Relaxed surfaces of Zr2TiN (P63/mmc)

Miller indices refer to the conventional cell with roughly a = 3.2 Å, c = 14.8 Å. A slab's termination, or an adsorbate's site, needn't be the most stable one. Unless it was free, the lattice is the bulk crystal's, which may come from another functional.

A (0001) slab (2 N, 2 Ti and 4 Zr atoms, net moment 0.2 μB), relaxed in r2SCAN with the first 3 atoms held:
8
Lattice="3.2029 0 0 -1.6015 2.7738 0 0 0 27.6885" pbc="T T F"
N 0 0 11.288
Zr 1.601 0.925 12.612
Ti 0 1.849 15.076
Ti 1.601 0.925 7.567
Zr 0 1.849 9.944
Zr 1.601 0.925 17.566
N 0 0 18.877
Zr 0 1.849 20.155

A (0001) slab with CO added as an adsorbate (1 C, 6 N, 1 O, 6 Ti and 12 Zr atoms, net moment 3 μB), relaxed in r2SCAN with the first 18 atoms held:
26
Lattice="0 5.5477 0 -4.8044 2.7738 0 0 0 27.6885" pbc="T T F"
Zr -3.203 1.849 6.283
Zr 0 1.849 6.283
Zr -1.601 4.623 6.283
N 0 0 7.561
N -1.601 2.774 7.561
N -3.203 5.548 7.561
Zr -1.601 0.925 8.873
Zr -3.203 3.698 8.873
Zr 0 3.698 8.873
Ti -3.203 1.849 11.362
Ti 0 1.849 11.362
Ti -1.601 4.623 11.362
Zr -1.601 0.925 13.826
Zr -3.203 3.698 13.826
Zr 0 3.698 13.826
N 0 0 15.15
N -1.601 2.774 15.15
N -3.203 5.548 15.15
Zr -4.803 4.632 16.449
Zr -1.593 4.62 16.449
Zr -3.215 7.39 16.562
Ti -1.453 0.857 18.841
Ti -3.187 3.86 18.841
Ti -0.169 3.601 19.003
C -3.187 1.859 19.249
O -2.027 2.528 19.857

A (0001) slab (6 N, 6 Ti and 12 Zr atoms, net moment 0.7 μB), relaxed in r2SCAN with the first 18 atoms held:
24
Lattice="0 5.5477 0 -4.8044 2.7738 0 0 0 27.6885" pbc="T T F"
Zr -3.203 1.849 6.283
Zr 0 1.849 6.283
Zr -1.601 4.623 6.283
N 0 0 7.561
N -1.601 2.774 7.561
N -3.203 5.548 7.561
Zr -1.601 0.925 8.873
Zr -3.203 3.698 8.873
Zr 0 3.698 8.873
Ti -3.203 1.849 11.362
Ti 0 1.849 11.362
Ti -1.601 4.623 11.362
Zr -1.601 0.925 13.826
Zr -3.203 3.698 13.826
Zr 0 3.698 13.826
N 0 0 15.15
N -1.601 2.774 15.15
N -3.203 5.548 15.15
Zr 0 1.849 16.451
Zr -1.602 4.624 16.451
Zr -3.202 1.85 16.575
Ti -0.191 3.588 18.878
Ti -3.204 3.92 18.878
Ti -1.41 6.36 18.878
